Relaxed surfaces of BiGeTe3 (P-31c)

Miller indices refer to the conventional cell with roughly a = 7.4 Å, c = 14.5 Å. A slab's termination, or an adsorbate's site, needn't be the most stable one. Unless it was free, the lattice is the bulk crystal's, which may come from another functional.

A (0001) slab (4 Bi, 4 Ge and 12 Te atoms), relaxed in r2SCAN+rVV10:
20
Lattice="7.3622 0 0 -3.6811 6.3758 0 0 0 25.7038" pbc="T T F"
Te 1.224 2.127 7.22
Te -2.451 4.252 7.22
Te 1.227 6.372 7.22
Ge 3.681 2.125 8.035
Bi 0 0 9.218
Bi 0 4.251 9.22
Ge 3.681 2.125 10.443
Te -1.215 2.124 11.24
Te 2.449 4.262 11.24
Te -1.234 6.366 11.24
Te 4.915 0.01 14.464
Te 1.232 2.114 14.464
Te 4.896 4.252 14.464
Ge 0 4.251 15.26
Bi 0 0 16.486
Bi 3.681 2.125 16.484
Ge 0 4.251 17.669
Te 2.454 0.004 18.484
Te 6.132 2.123 18.484
Te 2.457 4.249 18.484
